Relaxed surfaces of KLi5Nb6O12 (P31m)

Miller indices refer to the conventional cell with roughly a = 5.0 Å, c = 22.1 Å. A slab's termination, or an adsorbate's site, needn't be the most stable one. Unless it was free, the lattice is the bulk crystal's, which may come from another functional.

A (11-23) slab (10 K, 50 Li, 60 Nb and 120 O atoms), relaxed in r2SCAN with the first 99 atoms held:
240
Lattice="8.7623 0 0 -4.3812 23.4474 0 0 0 29.2589" pbc="T T F"
Li -1.46 19.557 12.338
Li 1.46 19.557 12.338
Li 4.381 19.556 12.339
Li 4.381 3.461 12.497
Nb 0 5.829 12.567
Nb 2.911 5.835 12.582
Nb 5.851 5.835 12.582
O -2.92 21.002 12.735
O 0 21.001 12.735
O 2.92 21.002 12.735
O 0 15.526 12.826
O 2.921 15.526 12.826
O 5.842 15.526 12.826
K 1.46 2.327 12.885
K 7.302 2.327 12.885
O 4.381 7.343 12.948
O -1.46 12.819 12.861
O 1.46 12.819 12.861
O 4.381 12.819 12.861
O 1.457 7.345 12.953
O 7.305 7.345 12.953
Nb -1.458 22.533 13.104
Nb 1.458 22.533 13.104
Nb 4.381 22.532 13.1
Li 0 8.875 13.319
Li 2.921 8.881 13.317
Li 5.842 8.881 13.317
O -1.461 10.324 13.714
O 1.461 10.324 13.714
O 4.381 10.324 13.714
O 4.381 4.842 13.768
O 1.428 4.86 13.82
O 7.334 4.86 13.82
Li -1.46 14.627 14.024
Li 1.46 14.627 14.024
Li 4.381 14.627 14.024
Nb -2.921 17.329 13.991
Nb 0 17.329 13.991
Nb 2.921 17.329 13.991
Nb 0 11.854 14.082
Nb 2.921 11.854 14.082
Nb 5.841 11.854 14.082
O 0 0.86 14.299
O 2.938 0.85 14.271
O 5.824 0.85 14.271
O -1.46 18.84 14.366
O 1.46 18.84 14.366
O 4.381 18.84 14.366
Li -2.921 20.376 14.732
Li 0 20.375 14.732
Li 2.921 20.376 14.732
Li 0 4.28 14.89
Nb 4.381 6.648 14.96
Nb 1.47 6.653 14.975
Nb 7.293 6.653 14.975
O -1.461 21.82 15.129
O 1.461 21.82 15.129
O 4.381 21.82 15.128
O -1.46 16.345 15.219
O 1.46 16.345 15.219
O 4.381 16.345 15.219
K 2.921 3.145 15.278
K 5.842 3.145 15.278
O 0 8.161 15.341
O 2.924 8.163 15.346
O 5.839 8.163 15.346
O 0 13.638 15.254
O 2.921 13.638 15.254
O 5.842 13.638 15.254
Nb -2.923 23.352 15.497
Nb 0 23.351 15.494
Nb 2.923 23.352 15.497
Li -1.46 9.7 15.71
Li 1.46 9.7 15.71
Li 4.381 9.693 15.712
O 0 11.142 16.107
O 2.921 11.142 16.108
O 5.842 11.142 16.108
O 0 5.66 16.161
O 2.953 5.678 16.214
O 5.809 5.678 16.214
Li 0 15.446 16.418
Li 2.921 15.446 16.418
Li 5.842 15.446 16.418
Nb -1.46 18.148 16.385
Nb 1.46 18.148 16.385
Nb 4.381 18.148 16.385
Nb -1.46 12.673 16.475
Nb 1.46 12.673 16.475
Nb 4.381 12.673 16.475
O 1.443 1.669 16.664
O 4.381 1.679 16.692
O 7.319 1.669 16.664
O -2.921 19.659 16.759
O 0 19.659 16.759
O 2.921 19.659 16.759
Li -1.46 21.194 17.125
Li 1.46 21.194 17.125
Li 4.381 21.193 17.125
Nb 0 4.486 7.767
Nb 2.919 4.452 7.8
Nb 5.843 4.452 7.8
O 1.469 5.921 8.192
O 4.381 5.901 8.185
O 7.293 5.921 8.192
O -1.461 11.268 8.323
O 1.461 11.268 8.323
O 4.381 11.267 8.323
Li 0 7.439 8.669
Li 2.917 7.436 8.659
Li 5.845 7.436 8.659
O 1.419 3.354 8.832
O 4.381 3.365 8.813
O 7.344 3.354 8.832
O -1.46 8.781 9.014
O 1.46 8.781 9.014
O 4.381 8.779 9.012
Nb 0 10.265 9.278
Nb 2.921 10.263 9.278
Nb 5.841 10.263 9.278
Nb -2.921 15.818 9.259
Nb 0 15.814 9.259
Nb 2.921 15.818 9.259
Li -1.461 12.8 9.404
Li 1.461 12.8 9.404
Li 4.381 12.799 9.404
O -1.459 17.283 9.612
O 1.459 17.283 9.612
O 4.381 17.29 9.613
O -1.535 22.476 9.582
O 1.535 22.476 9.582
Li 0 2.683 9.833
K 2.86 1.463 9.942
K 5.903 1.463 9.942
Li -2.925 18.824 10.08
Li 0 18.782 10.117
Li 2.925 18.824 10.08
Nb 1.472 5.073 10.16
Nb 4.381 5.067 10.152
Nb 7.29 5.073 10.16
O -1.462 14.702 10.338
O 1.462 14.702 10.338
O 4.381 14.703 10.335
O 4.381 20.239 10.359
O 0 12.041 10.517
O 2.921 12.04 10.517
O 5.841 12.04 10.517
O -1.444 20.121 10.493
O 1.444 20.121 10.493
O 0 6.548 10.581
O 2.923 6.552 10.59
O 5.839 6.552 10.59
Nb 0 21.63 10.681
Nb -2.854 21.664 10.732
Nb 2.854 21.664 10.732
Li -1.462 8.117 10.917
Li 1.462 8.117 10.917
Li 4.381 8.11 10.916
O 0 4.021 11.285
O 0 9.539 11.324
O 2.921 9.538 11.324
O 5.842 9.538 11.324
O 2.951 4.046 11.37
O 5.811 4.046 11.37
Nb -1.462 16.509 11.604
Nb 1.462 16.509 11.604
Nb 4.381 16.51 11.603
Nb -1.46 11.036 11.708
Nb 1.46 11.036 11.708
Nb 4.381 11.035 11.708
Li 0 13.758 11.66
Li 2.92 13.758 11.659
Li 5.842 13.758 11.659
O -2.917 23.415 11.843
O 0 23.407 11.83
O 2.917 23.415 11.843
O -2.927 18.009 11.988
O 0 17.999 11.993
O 2.927 18.009 11.988
Nb 0 7.523 17.333
Li 4.381 5.146 17.378
Nb 2.917 7.512 17.396
Nb 5.845 7.512 17.396
O -2.916 22.647 17.494
O 0 22.645 17.497
O 2.916 22.647 17.494
O -1.455 9.009 17.597
O 1.455 9.009 17.597
O 4.381 8.984 17.608
O -2.921 17.16 17.586
O 0 17.161 17.587
O 2.921 17.16 17.586
O -1.46 14.481 17.732
O 1.46 14.481 17.732
O 4.381 14.481 17.732
Nb 0 0.704 17.851
Nb 2.944 0.707 17.889
Nb 5.818 0.707 17.889
Li 0 10.37 17.954
Li 2.912 10.374 17.958
Li 5.85 10.374 17.958
K 1.612 4.168 18.065
K 7.15 4.168 18.065
O 4.381 6.558 18.457
O -1.46 11.903 18.471
O 1.46 11.903 18.471
O 4.381 11.901 18.47
O 1.38 6.65 18.57
O 7.383 6.65 18.57
Li -1.46 16.423 18.711
Li 1.46 16.423 18.711
Li 4.381 16.421 18.709
Nb 0 13.376 18.816
Nb 2.921 13.376 18.816
Nb 5.841 13.376 18.816
Nb -2.921 18.971 18.8
Nb 0 18.974 18.8
Nb 2.921 18.971 18.8
O 4.381 20.45 19.059
O -1.461 20.453 19.059
O 1.461 20.453 19.059
O 0 2.409 19.181
O 2.945 2.387 19.303
O 5.818 2.387 19.303
Li -2.912 21.799 19.376
Li 0 21.828 19.416
Li 2.912 21.799 19.376
Li 0 6.485 19.777
O -1.46 17.98 19.767
O 1.46 17.98 19.767
O 4.381 17.977 19.767
O 4.381 23.325 19.857
O -1.457 23.361 19.937
O 1.457 23.361 19.937
Nb 1.42 1.33 20.227
Nb 7.343 1.33 20.227
Nb 4.381 1.382 20.445
O 4.381 1.883 22.221
K 2.283 2.456 23.543
K 6.48 2.456 23.543
